Relaxed structures from a DFT study of Cd on Ru's site at the I2 stacking fault on (0001) in Ru (P63/mmc)

They can include metastable forms and reference structures, such as a clean host or a free molecule. Learned potentials proposed many of the starting structures, and made any amorphous part.

A guest at one site (CdRu143), relaxed in r2SCAN:
144
Lattice="8.1128 -4.6839 0 0 9.3679 0 -1.3521 -0.7807 25.6536" pbc="T T T"
Ru 6.763 -3.903 2.081
Ru 2.706 -1.56 2.078
Ru 5.411 -1.561 2.084
Ru 1.353 0.781 2.096
Ru 4.057 0.781 2.081
Ru 6.762 0.782 2.084
Ru 0.002 3.123 2.078
Ru 2.705 3.123 2.081
Ru 5.409 3.123 2.081
Ru 1.354 5.466 2.084
Ru 4.058 5.465 2.084
Ru 0.001 7.809 2.081
Ru 4.061 -2.341 4.213
Ru 6.764 -2.34 4.221
Ru 0.002 0.001 4.213
Ru 2.71 0.001 4.215
Ru 5.414 0.001 4.211
Ru 1.356 2.346 4.215
Ru 4.06 2.344 4.222
Ru 6.762 2.342 4.212
Ru 0.003 4.688 4.213
Ru 2.708 4.688 4.211
Ru 5.409 4.685 4.212
Ru 1.356 7.028 4.221
Ru 6.757 -3.903 6.342
Ru 2.706 -1.565 6.341
Ru 1.352 0.781 6.349
Ru 4.061 0.78 6.344
Ru -0.002 3.127 6.341
Ru 2.707 3.127 6.344
Ru -0.001 7.803 6.342
Ru 5.416 -1.565 6.361
Ru 6.762 0.781 6.352
Ru 5.402 3.119 6.359
Ru 1.353 5.473 6.361
Ru 4.057 5.465 6.352
Ru -0.016 -0.009 8.419
Ru 2.721 -0.007 8.422
Ru 1.354 2.36 8.422
Ru 4.061 -2.341 8.46
Ru 6.777 -2.35 8.479
Ru 5.413 -0.001 8.459
Ru 4.045 2.335 8.476
Ru 6.761 2.343 8.459
Ru 0.003 4.687 8.46
Ru 2.706 4.688 8.459
Ru 5.41 4.683 8.459
Ru 1.354 7.044 8.479
Ru 6.657 -3.92 10.615
Ru 2.756 -1.643 10.615
Ru 5.401 -1.567 10.601
Ru 4.145 0.763 10.616
Ru 6.752 0.776 10.591
Ru 5.399 3.117 10.6
Ru -0.045 3.208 10.615
Ru 2.733 3.208 10.616
Ru 1.344 5.461 10.601
Ru 4.048 5.459 10.591
Ru -0.066 7.725 10.615
Cd 1.347 0.778 10.684
Ru 5.439 -3.109 12.846
Ru 4.04 -0.764 12.822
Ru 6.771 -0.798 12.844
Ru 5.394 1.573 12.843
Ru 1.359 3.88 12.822
Ru 4.06 3.885 12.843
Ru 6.792 3.921 12.824
Ru 0.027 6.265 12.846
Ru 2.694 6.263 12.844
Ru 1.359 -0.848 12.909
Ru -0.055 1.601 12.909
Ru 2.771 1.6 12.906
Ru 4.055 -2.343 14.978
Ru 6.75 -2.337 14.979
Ru -0.004 -0.002 14.98
Ru 2.706 -0.002 14.979
Ru 5.406 0 14.979
Ru 1.352 2.345 14.979
Ru 4.064 2.346 14.98
Ru 6.76 2.341 14.979
Ru -0.002 4.683 14.978
Ru 2.703 4.682 14.979
Ru 5.407 4.684 14.979
Ru 1.351 7.014 14.979
Ru 5.406 -3.124 17.093
Ru 1.352 -0.78 17.094
Ru 4.056 -0.78 17.084
Ru 6.76 -0.778 17.092
Ru 0.001 1.56 17.094
Ru 2.702 1.56 17.096
Ru 5.411 1.56 17.092
Ru 1.352 3.903 17.084
Ru 4.056 3.906 17.092
Ru 6.761 3.903 17.084
Ru -0.002 6.244 17.093
Ru 2.706 6.244 17.092
Ru 4.054 -2.344 19.23
Ru 6.756 -2.344 19.222
Ru -0.005 -0.003 19.23
Ru 2.702 -0.003 19.228
Ru 5.405 -0.003 19.231
Ru 1.349 2.341 19.228
Ru 4.053 2.34 19.222
Ru 6.757 2.342 19.229
Ru -0.003 4.682 19.23
Ru 2.7 4.682 19.231
Ru 5.406 4.681 19.229
Ru 1.348 7.023 19.222
Ru 5.408 -3.124 21.36
Ru 1.351 -0.781 21.359
Ru 4.055 -0.781 21.354
Ru 6.759 -0.782 21.357
Ru -0.001 1.561 21.359
Ru 2.703 1.561 21.361
Ru 5.406 1.56 21.357
Ru 1.351 3.903 21.354
Ru 4.054 3.902 21.357
Ru 6.76 3.903 21.355
Ru -0.001 6.245 21.36
Ru 2.702 6.244 21.357
Ru 4.055 -2.343 23.486
Ru 6.758 -2.343 23.481
Ru -0.003 -0.002 23.487
Ru 2.703 -0.001 23.483
Ru 5.405 -0.002 23.487
Ru 1.35 2.341 23.483
Ru 4.054 2.341 23.481
Ru 6.758 2.341 23.484
Ru -0.002 4.683 23.486
Ru 2.701 4.682 23.487
Ru 5.406 4.683 23.484
Ru 1.35 7.024 23.481
Ru 5.411 -3.122 25.613
Ru -1.349 -0.779 25.605
Ru 1.354 -0.779 25.607
Ru 4.059 -0.779 25.61
Ru 6.762 -0.78 25.611
Ru 0.002 1.562 25.607
Ru 2.706 1.562 25.614
Ru 5.411 1.562 25.611
Ru 1.354 3.905 25.61
Ru 4.058 3.905 25.611
Ru 0.002 6.247 25.613
Ru 2.706 6.246 25.611

A guest at one site (CdRu143), relaxed in r2SCAN:
144
Lattice="8.1128 -4.6839 0 0 9.3679 0 -1.3521 -0.7807 25.6536" pbc="T T T"
Ru 6.76 -3.902 2.083
Ru 2.704 -1.559 2.087
Ru 5.41 -1.56 2.078
Ru 1.356 0.783 2.082
Ru 4.059 0.782 2.077
Ru 6.762 0.781 2.076
Ru 0.002 3.121 2.087
Ru 2.707 3.124 2.077
Ru 5.412 3.125 2.088
Ru 1.354 5.465 2.078
Ru 4.058 5.466 2.076
Ru 0.001 7.805 2.083
Ru 4.057 -2.338 4.219
Ru 6.763 -2.33 4.202
Ru 0.004 0.002 4.224
Ru 2.717 0 4.203
Ru 5.413 0.002 4.211
Ru 4.063 2.346 4.218
Ru 6.758 2.336 4.205
Ru 1.359 2.353 4.203
Ru 0.004 4.683 4.219
Ru 2.708 4.686 4.211
Ru 5.402 4.684 4.205
Ru 1.364 7.022 4.202
Ru 6.743 -3.893 6.291
Ru 5.405 -1.556 6.348
Ru 1.374 0.793 6.293
Ru 4.062 0.782 6.348
Ru 6.759 0.776 6.349
Ru 2.708 3.127 6.348
Ru 1.355 5.459 6.348
Ru 4.052 5.466 6.349
Ru 0 7.786 6.291
Ru 2.697 -1.558 6.354
Ru 0 3.115 6.354
Ru 5.416 3.127 6.356
Ru 4.058 -2.34 8.47
Ru 6.742 -2.301 8.471
Cd 0.002 0.001 8.533
Ru 2.753 -0.002 8.472
Ru 5.411 0.001 8.474
Ru 4.058 2.343 8.469
Ru 6.739 2.306 8.473
Ru 1.375 2.385 8.472
Ru 0.003 4.685 8.47
Ru 2.707 4.685 8.474
Ru 5.367 4.683 8.473
Ru 1.379 6.99 8.471
Ru 2.681 -1.561 10.595
Ru 5.394 -1.578 10.616
Ru 4.042 0.792 10.616
Ru 6.768 0.775 10.617
Ru -0.012 3.103 10.595
Ru 2.707 3.105 10.616
Ru 5.408 3.122 10.596
Ru 1.331 5.46 10.616
Ru 4.055 5.474 10.617
Ru 6.672 -3.859 10.71
Ru 1.431 0.826 10.713
Ru -0.006 7.707 10.71
Ru 5.414 -3.121 12.834
Ru 1.349 -0.77 12.836
Ru 6.761 -0.768 12.85
Ru 0.008 1.553 12.836
Ru 2.705 1.562 12.829
Ru 6.779 3.914 12.841
Ru 0.004 6.25 12.834
Ru 2.716 6.239 12.85
Ru 4.075 -0.773 12.852
Ru 5.416 1.556 12.85
Ru 1.368 3.915 12.852
Ru 4.055 3.912 12.85
Ru 4.046 -2.338 14.984
Ru 6.755 -2.343 14.984
Ru -0.001 -0.001 14.982
Ru 2.704 0 14.983
Ru 5.407 -0.001 14.97
Ru 1.352 2.342 14.983
Ru 4.062 2.345 14.986
Ru 6.759 2.339 14.983
Ru -0.002 4.672 14.984
Ru 2.702 4.683 14.97
Ru 5.405 4.684 14.983
Ru 1.349 7.021 14.984
Ru 5.407 -3.122 17.086
Ru 1.351 -0.782 17.088
Ru 4.056 -0.78 17.095
Ru 6.759 -0.781 17.093
Ru -0.001 1.561 17.088
Ru 2.705 1.562 17.084
Ru 5.408 1.56 17.092
Ru 1.352 3.903 17.095
Ru 4.055 3.904 17.092
Ru 6.758 3.902 17.09
Ru 0 6.243 17.086
Ru 2.703 6.244 17.093
Ru 4.052 -2.344 19.224
Ru 6.757 -2.346 19.228
Ru -0.005 -0.003 19.222
Ru 2.7 -0.001 19.223
Ru 5.404 -0.002 19.218
Ru 1.349 2.338 19.223
Ru 4.054 2.341 19.227
Ru 6.758 2.341 19.226
Ru -0.003 4.681 19.224
Ru 2.7 4.682 19.218
Ru 5.406 4.682 19.226
Ru 1.347 7.025 19.228
Ru 5.407 -3.123 21.353
Ru 1.351 -0.781 21.355
Ru 4.055 -0.781 21.357
Ru 6.758 -0.782 21.355
Ru -0.001 1.56 21.355
Ru 2.703 1.56 21.352
Ru 5.407 1.56 21.356
Ru 1.351 3.902 21.357
Ru 4.054 3.903 21.356
Ru 6.76 3.903 21.364
Ru -0.001 6.244 21.353
Ru 2.702 6.244 21.355
Ru 4.054 -2.343 23.482
Ru 6.758 -2.343 23.483
Ru -0.002 -0.001 23.477
Ru 2.703 -0.001 23.481
Ru 5.407 -0.001 23.479
Ru 1.351 2.341 23.481
Ru 4.055 2.341 23.484
Ru 6.759 2.341 23.478
Ru -0.002 4.682 23.482
Ru 2.702 4.683 23.479
Ru 5.407 4.683 23.478
Ru 1.35 7.024 23.483
Ru 2.705 -3.121 25.607
Ru 5.411 -3.122 25.602
Ru -1.35 -0.779 25.617
Ru 1.353 -0.779 25.602
Ru 4.059 -0.779 25.608
Ru 0.002 1.561 25.602
Ru 2.708 1.563 25.605
Ru 5.412 1.564 25.603
Ru -1.35 3.903 25.607
Ru 1.354 3.905 25.608
Ru 4.061 3.905 25.603
Ru 0.002 6.247 25.602

A guest at one site (CdRu143), relaxed in r2SCAN:
144
Lattice="8.1128 -4.6839 0 0 9.3679 0 -1.3521 -0.7807 25.6536" pbc="T T T"
Ru 6.752 -3.899 2.07
Ru 2.707 -1.571 2.069
Ru 5.413 -1.562 2.083
Ru 1.354 0.782 2.087
Ru 4.069 0.785 2.07
Ru 6.762 0.782 2.077
Ru -0.007 3.13 2.069
Ru 2.714 3.131 2.07
Ru 5.407 3.122 2.081
Ru 1.354 5.469 2.083
Ru 4.058 5.465 2.077
Ru -0.001 7.797 2.07
Ru -0.027 -0.015 4.145
Ru 2.737 -0.015 4.144
Ru 1.356 2.377 4.144
Ru 4.065 -2.341 4.21
Ru 6.77 -2.342 4.222
Ru 5.415 -0.001 4.21
Ru 4.056 2.341 4.222
Ru 6.759 2.343 4.21
Ru 0.005 4.691 4.21
Ru 2.707 4.69 4.21
Ru 5.409 4.682 4.21
Ru 1.356 7.034 4.222
Cd 1.352 0.781 6.337
Ru 6.709 -3.902 6.362
Ru 2.729 -1.606 6.364
Ru 5.407 -1.561 6.363
Ru 4.107 0.781 6.362
Ru 6.761 0.78 6.364
Ru 5.41 3.123 6.365
Ru -0.027 3.167 6.364
Ru 2.73 3.166 6.362
Ru 1.351 5.463 6.363
Ru 4.056 5.465 6.364
Ru -0.025 7.761 6.362
Ru 4.065 -2.345 8.488
Ru 6.767 -2.343 8.476
Ru -0.018 -0.01 8.544
Ru 2.721 -0.008 8.547
Ru 5.416 -0.004 8.488
Ru 4.054 2.341 8.475
Ru 6.755 2.34 8.488
Ru 1.354 2.36 8.547
Ru 0.002 4.693 8.488
Ru 2.704 4.692 8.488
Ru 5.404 4.68 8.488
Ru 1.354 7.032 8.476
Ru 6.743 -3.916 10.626
Ru 2.706 -1.571 10.628
Ru 5.4 -1.565 10.61
Ru 1.339 0.773 10.608
Ru 4.061 0.767 10.625
Ru 6.749 0.774 10.62
Ru -0.007 3.129 10.628
Ru 2.694 3.133 10.625
Ru 5.401 3.118 10.615
Ru 1.345 5.459 10.61
Ru 4.044 5.458 10.62
Ru -0.02 7.798 10.626
Ru 4.06 -0.774 12.843
Ru 6.771 -0.777 12.85
Ru 5.415 1.569 12.849
Ru 1.36 3.904 12.843
Ru 4.066 3.905 12.849
Ru 6.772 3.91 12.844
Ru 2.713 6.253 12.85
Ru 5.419 -3.117 12.851
Ru 1.362 -0.787 12.853
Ru -0.001 1.573 12.853
Ru 2.724 1.572 12.854
Ru 0.01 6.252 12.851
Ru 4.055 -2.343 14.979
Ru 6.759 -2.343 14.977
Ru -0.001 0 14.977
Ru 2.703 -0.001 14.975
Ru 5.407 -0.001 14.98
Ru 1.351 2.341 14.975
Ru 4.056 2.342 14.978
Ru 6.759 2.341 14.979
Ru -0.001 4.683 14.979
Ru 2.702 4.683 14.98
Ru 5.407 4.683 14.979
Ru 1.351 7.025 14.977
Ru 5.409 -3.124 17.088
Ru 1.351 -0.779 17.087
Ru 4.056 -0.78 17.085
Ru 6.76 -0.78 17.086
Ru 0.001 1.56 17.087
Ru 2.703 1.561 17.087
Ru 5.409 1.56 17.085
Ru 1.352 3.903 17.085
Ru 4.056 3.904 17.085
Ru 6.762 3.904 17.085
Ru -0.001 6.246 17.088
Ru 2.704 6.244 17.086
Ru 4.054 -2.343 19.222
Ru 6.758 -2.343 19.22
Ru -0.004 -0.003 19.229
Ru 2.702 -0.002 19.221
Ru 5.405 -0.003 19.223
Ru 1.349 2.341 19.221
Ru 4.054 2.34 19.219
Ru 6.757 2.341 19.222
Ru -0.002 4.682 19.222
Ru 2.7 4.682 19.223
Ru 5.406 4.681 19.222
Ru 1.349 7.024 19.22
Ru 1.351 -0.781 21.349
Ru -0.001 1.561 21.349
Ru 5.407 -3.123 21.353
Ru 4.055 -0.781 21.352
Ru 6.759 -0.781 21.351
Ru 2.704 1.561 21.353
Ru 5.407 1.56 21.352
Ru 1.351 3.903 21.352
Ru 4.055 3.903 21.352
Ru 6.76 3.903 21.35
Ru -0.001 6.244 21.353
Ru 2.703 6.244 21.351
Ru 4.055 -2.344 23.477
Ru 6.759 -2.344 23.472
Ru -0.001 -0.001 23.488
Ru 2.701 -0.001 23.473
Ru 5.407 -0.001 23.478
Ru 1.35 2.34 23.473
Ru 4.054 2.341 23.476
Ru 6.759 2.342 23.473
Ru -0.002 4.684 23.477
Ru 2.703 4.683 23.478
Ru 5.408 4.682 23.473
Ru 1.35 7.025 23.472
Ru 5.412 -3.121 25.608
Ru 1.357 -0.781 25.604
Ru 4.06 -0.78 25.602
Ru 6.762 -0.778 25.602
Ru 0.002 1.565 25.604
Ru 2.706 1.562 25.607
Ru 5.41 1.562 25.602
Ru 1.355 3.906 25.602
Ru 4.058 3.904 25.602
Ru 6.761 3.904 25.603
Ru 0.003 6.247 25.608
Ru 2.707 6.246 25.602

A guest at one site (CdRu143), relaxed in r2SCAN:
144
Lattice="8.1128 -4.6839 0 0 9.3679 0 -1.3521 -0.7807 25.6536" pbc="T T T"
Ru 6.71 -3.9 2.089
Ru 2.73 -1.607 2.089
Ru 5.408 -1.56 2.089
Cd 1.354 0.781 2.094
Ru 4.109 0.783 2.089
Ru 6.762 0.782 2.089
Ru 5.412 3.125 2.088
Ru -0.027 3.167 2.089
Ru 2.733 3.167 2.089
Ru 1.353 5.463 2.089
Ru 4.058 5.465 2.089
Ru -0.023 7.761 2.089
Ru 4.064 -2.341 4.236
Ru 6.771 -2.343 4.223
Ru 5.415 -0.001 4.236
Ru 4.055 2.341 4.223
Ru 6.76 2.343 4.236
Ru 0.005 4.69 4.236
Ru 2.707 4.69 4.236
Ru 5.41 4.683 4.236
Ru 1.357 7.035 4.223
Ru -0.025 -0.015 4.3
Ru 2.735 -0.014 4.301
Ru 1.356 2.376 4.301
Ru 6.752 -3.899 6.381
Ru 2.706 -1.572 6.383
Ru 5.413 -1.564 6.366
Ru 1.353 0.781 6.364
Ru 4.066 0.785 6.381
Ru 6.761 0.781 6.374
Ru -0.008 3.13 6.383
Ru 2.713 3.129 6.381
Ru 5.405 3.121 6.368
Ru 1.352 5.47 6.366
Ru 4.057 5.465 6.374
Ru -0.001 7.797 6.381
Ru 4.059 -2.342 8.486
Ru 6.762 -2.341 8.48
Ru 0 0 8.483
Ru 2.707 0 8.484
Ru 5.411 0 8.486
Ru 1.354 2.344 8.484
Ru 4.059 2.343 8.48
Ru 6.762 2.343 8.486
Ru 0.002 4.686 8.486
Ru 2.706 4.686 8.486
Ru 5.41 4.685 8.486
Ru 1.354 7.027 8.48
Ru 6.754 -3.913 10.62
Ru 2.698 -1.565 10.622
Ru 5.399 -1.564 10.615
Ru 1.343 0.775 10.603
Ru 4.049 0.771 10.619
Ru 6.751 0.774 10.612
Ru -0.006 3.119 10.622
Ru 2.693 3.121 10.619
Ru 5.4 3.118 10.618
Ru 1.345 5.458 10.615
Ru 4.046 5.459 10.612
Ru -0.012 7.806 10.62
Ru 5.421 -3.118 12.843
Ru 1.363 -0.78 12.84
Ru 4.063 -0.777 12.835
Ru 6.772 -0.779 12.839
Ru 0.006 1.571 12.84
Ru 2.715 1.567 12.844
Ru 5.414 1.569 12.837
Ru 1.359 3.907 12.835
Ru 4.065 3.904 12.837
Ru 6.768 3.908 12.835
Ru 0.01 6.254 12.843
Ru 2.712 6.254 12.839
Ru 4.055 -2.343 14.97
Ru 6.76 -2.343 14.969
Ru -0.002 -0.001 14.974
Ru 2.703 0 14.97
Ru 5.407 -0.001 14.97
Ru 1.351 2.341 14.97
Ru 4.054 2.341 14.969
Ru 6.759 2.341 14.97
Ru -0.001 4.683 14.97
Ru 2.702 4.683 14.97
Ru 5.407 4.683 14.97
Ru 1.351 7.026 14.969
Ru 5.408 -3.123 17.081
Ru 1.351 -0.78 17.076
Ru 4.057 -0.781 17.078
Ru 6.759 -0.78 17.079
Ru 0 1.56 17.076
Ru 2.703 1.561 17.081
Ru 5.409 1.56 17.079
Ru 1.352 3.903 17.078
Ru 4.055 3.904 17.079
Ru 6.761 3.903 17.076
Ru -0.001 6.245 17.081
Ru 2.704 6.244 17.079
Ru 4.054 -2.344 19.213
Ru 6.758 -2.345 19.208
Ru -0.003 -0.002 19.228
Ru 2.7 -0.002 19.21
Ru 5.405 -0.002 19.215
Ru 1.348 2.339 19.21
Ru 4.052 2.339 19.211
Ru 6.757 2.342 19.21
Ru -0.003 4.683 19.213
Ru 2.701 4.682 19.215
Ru 5.407 4.681 19.21
Ru 1.348 7.025 19.208
Ru 1.353 -0.783 21.346
Ru 4.057 -0.781 21.343
Ru 6.758 -0.78 21.344
Ru -0.002 1.563 21.346
Ru 5.406 1.559 21.343
Ru 1.352 3.904 21.343
Ru 4.053 3.902 21.343
Ru 6.758 3.902 21.346
Ru 2.703 6.243 21.344
Ru 5.408 -3.124 21.351
Ru 2.703 1.56 21.351
Ru -0.001 6.245 21.351
Ru 4.057 -2.345 23.48
Ru 6.751 -2.337 23.463
Ru -0.002 -0.001 23.48
Ru 2.712 0.002 23.464
Ru 5.406 -0.002 23.474
Ru 1.358 2.348 23.464
Ru 4.051 2.339 23.479
Ru 6.757 2.331 23.465
Ru -0.002 4.686 23.48
Ru 2.702 4.683 23.474
Ru 5.397 4.686 23.465
Ru 1.352 7.014 23.463
Ru 1.379 -0.794 25.538
Ru 0.002 1.592 25.538
Ru 6.737 3.89 25.539
Ru 2.711 -3.123 25.6
Ru 5.417 -3.124 25.612
Ru 4.062 -0.782 25.601
Ru 2.701 1.559 25.612
Ru 5.406 1.561 25.6
Ru -1.349 3.909 25.6
Ru 1.353 3.909 25.601
Ru 4.055 3.902 25.6
Ru 0.003 6.253 25.612

A guest at one site (CdRu143), relaxed in r2SCAN:
144
Lattice="8.1128 -4.6839 0 0 9.3679 0 -1.3521 -0.7807 25.6536" pbc="T T T"
Ru 2.7 -1.558 2.089
Ru 5.405 -1.56 2.102
Ru 4.061 0.786 2.102
Ru 6.764 0.777 2.102
Ru 0.001 3.117 2.089
Ru 2.711 3.124 2.102
Ru 5.414 3.126 2.088
Ru 1.352 5.461 2.102
Ru 4.055 5.469 2.102
Ru 6.736 -3.887 2.167
Ru 1.38 0.797 2.165
Ru 0.001 7.777 2.167
Ru 4.056 -2.338 4.228
Ru 6.762 -2.329 4.244
Ru 0.003 0.002 4.224
Ru 2.718 -0.001 4.242
Ru 5.412 0.002 4.233
Ru 4.063 2.346 4.23
Ru 6.756 2.336 4.243
Ru 1.358 2.354 4.242
Ru 0.003 4.682 4.228
Ru 2.708 4.686 4.233
Ru 5.401 4.683 4.243
Ru 1.364 7.021 4.244
Ru 6.759 -3.902 6.371
Ru 2.705 -1.561 6.367
Ru 5.408 -1.559 6.373
Ru 1.354 0.782 6.372
Ru 4.059 0.781 6.373
Ru 6.76 0.779 6.374
Ru 0.001 3.123 6.367
Ru 2.705 3.125 6.373
Ru 5.409 3.123 6.367
Ru 1.353 5.463 6.373
Ru 4.055 5.465 6.374
Ru 0 7.804 6.371
Ru 4.056 -2.341 8.482
Ru 6.762 -2.342 8.486
Ru 0.001 0.001 8.472
Ru 2.705 0.001 8.485
Ru 5.41 0.001 8.481
Ru 1.354 2.342 8.485
Ru 4.059 2.344 8.483
Ru 6.763 2.344 8.485
Ru 0.001 4.683 8.482
Ru 2.705 4.685 8.481
Ru 5.411 4.685 8.485
Ru 1.353 7.027 8.486
Ru 6.749 -3.905 10.613
Ru 2.694 -1.566 10.609
Ru 5.4 -1.567 10.61
Ru 1.346 0.777 10.616
Ru 4.047 0.777 10.611
Ru 6.753 0.777 10.612
Ru -0.009 3.116 10.609
Ru 2.696 3.116 10.611
Ru 5.398 3.117 10.608
Ru 1.343 5.46 10.61
Ru 4.049 5.46 10.612
Ru -0.008 7.798 10.613
Ru 5.415 -3.119 12.835
Ru 1.359 -0.773 12.835
Ru 4.068 -0.773 12.838
Ru 6.767 -0.772 12.837
Ru 0.01 1.564 12.835
Ru 2.709 1.564 12.833
Ru 5.419 1.564 12.837
Ru 1.364 3.909 12.838
Ru 4.064 3.911 12.837
Ru 6.773 3.911 12.847
Ru 0.007 6.249 12.835
Ru 2.715 6.247 12.837
Ru 4.054 -2.342 14.967
Ru 6.759 -2.342 14.967
Ru -0.002 -0.001 14.965
Ru 2.703 -0.001 14.966
Ru 5.407 -0.001 14.966
Ru 1.351 2.342 14.966
Ru 4.056 2.341 14.968
Ru 6.759 2.342 14.963
Ru -0.001 4.682 14.967
Ru 2.703 4.683 14.966
Ru 5.408 4.683 14.963
Ru 1.351 7.025 14.967
Ru 5.409 -3.123 17.07
Ru 1.351 -0.78 17.071
Ru 4.056 -0.781 17.076
Ru 6.76 -0.782 17.075
Ru 0 1.56 17.071
Ru 2.705 1.562 17.074
Ru 5.409 1.562 17.072
Ru 1.352 3.903 17.076
Ru 4.057 3.903 17.072
Ru 6.761 3.903 17.087
Ru 0 6.246 17.07
Ru 2.703 6.245 17.075
Ru 4.052 -2.343 19.21
Ru 6.757 -2.346 19.218
Ru -0.001 -0.001 19.212
Ru 2.702 -0.001 19.209
Ru 5.405 -0.003 19.209
Ru 1.35 2.34 19.209
Ru 4.055 2.341 19.218
Ru 6.757 2.337 19.212
Ru -0.003 4.681 19.21
Ru 2.7 4.682 19.209
Ru 5.403 4.684 19.212
Ru 1.347 7.025 19.218
Ru 5.405 -3.113 21.335
Ru 1.361 -0.785 21.335
Ru 4.055 -0.781 21.343
Ru 0.001 1.571 21.335
Ru 2.705 1.562 21.35
Ru 5.399 1.553 21.337
Ru 1.351 3.903 21.343
Ru 4.044 3.9 21.337
Ru 0.007 6.237 21.335
Ru 6.759 -0.785 21.351
Ru 6.759 3.902 21.351
Ru 2.7 6.246 21.351
Ru 0.024 0.014 23.408
Ru 6.759 2.313 23.408
Ru 5.382 4.697 23.408
Ru 6.758 -2.351 23.483
Ru 4.05 -2.341 23.472
Ru 2.706 0.001 23.471
Ru 5.406 -0.006 23.471
Ru 1.354 2.343 23.471
Ru 4.06 2.344 23.484
Ru -0.003 4.678 23.472
Ru 2.698 4.685 23.471
Ru 1.343 7.028 23.483
Ru 2.708 -3.122 25.613
Ru 5.386 -3.076 25.613
Cd -1.35 -0.78 25.615
Ru 1.406 -0.781 25.613
Ru 4.059 -0.779 25.613
Ru 5.384 1.519 25.613
Ru 0.027 1.608 25.613
Ru 2.705 1.562 25.613
Ru -1.349 3.906 25.613
Ru 1.355 3.904 25.613
Ru 4.008 3.904 25.613
Ru 0.029 6.202 25.613
